Relaxed surfaces of Tl5Bi3O (I4/mcm)

Miller indices refer to the conventional cell with roughly a = 8.6 Å, c = 14.2 Å. A slab's termination, or an adsorbate's site, needn't be the most stable one. Unless it was free, the lattice is the bulk crystal's, which may come from another functional.

A (114) slab (24 Bi, 8 O and 40 Tl atoms), relaxed in r2SCAN+rVV10 with the first 28 atoms held:
72
Lattice="11.6115 0 0 5.8057 13.8951 0 0 0 27.2154" pbc="T T F"
Tl 8.709 13.725 11.424
Tl 6.824 4.617 11.568
Tl 10.593 4.617 11.568
Bi 5.806 1.436 12.013
Bi 11.611 1.436 12.013
Tl 5.806 8.384 12.013
Tl 11.611 8.384 12.013
Tl 12.63 12.151 12.459
Tl 16.399 12.151 12.459
Tl 2.903 3.042 12.603
Bi 8.709 7.227 12.774
Tl 8.709 10.576 13.494
Bi 4.422 5.958 13.608
Bi 12.996 5.958 13.608
O 8.709 12.906 13.608
O 14.514 12.906 13.608
Tl 8.709 1.34 13.721
Bi 8.709 4.689 14.442
Tl 14.514 8.874 14.613
Tl 6.824 13.661 14.757
Tl 10.593 13.661 14.757
Tl 5.806 3.532 15.202
Tl 11.611 3.532 15.202
Bi 5.806 10.48 15.202
Bi 11.611 10.48 15.202
Tl 6.824 7.299 15.648
Tl 10.593 7.299 15.648
Tl 14.514 12.086 15.792
Tl 11.732 9.377 6.183
Tl 8.112 11.603 7.026
O 10.255 10.755 7.389
Bi 2.8 0.937 7.737
Bi 14.633 13.701 7.991
Tl 9.163 4.383 8.188
Bi 13.974 10.822 8.449
Tl 5.245 9.423 8.597
Bi 11.38 7.312 8.868
Tl 11.426 13.803 8.971
Tl 12.431 3.14 9.096
Tl 4.453 3.172 9.288
Bi 5.353 6.295 9.294
Tl 6.069 13.513 9.26
Bi 10.774 10.392 9.386
Tl 8.311 7.572 9.54
O 8.7 3.735 10.332
O 2.566 3.906 10.407
Bi 7.616 10.725 10.368
Tl 14.051 6.268 10.52
Tl 8.677 1.439 10.557
Bi 14.511 9.844 11.251
Bi 2.907 2.073 15.964
Tl 3.366 5.648 16.696
Tl 8.74 10.477 16.659
Bi 9.802 1.191 16.848
O 14.851 8.011 16.809
O 8.718 8.182 16.884
Tl 9.107 4.344 17.676
Bi 6.643 1.524 17.829
Bi 12.064 5.621 17.921
Tl 12.964 8.745 17.927
Tl 5.543 12.298 17.955
Tl 4.986 8.776 18.12
Tl 11.797 12.009 18.244
Bi 6.037 4.604 18.347
Tl 12.172 2.494 18.618
Bi 3.444 1.094 18.766
Tl 8.254 7.533 19.028
Bi 8.59 12.11 19.224
Bi 14.617 10.98 19.479
O 7.162 1.161 19.826
Tl 9.306 0.313 20.189
Tl 5.685 2.539 21.033
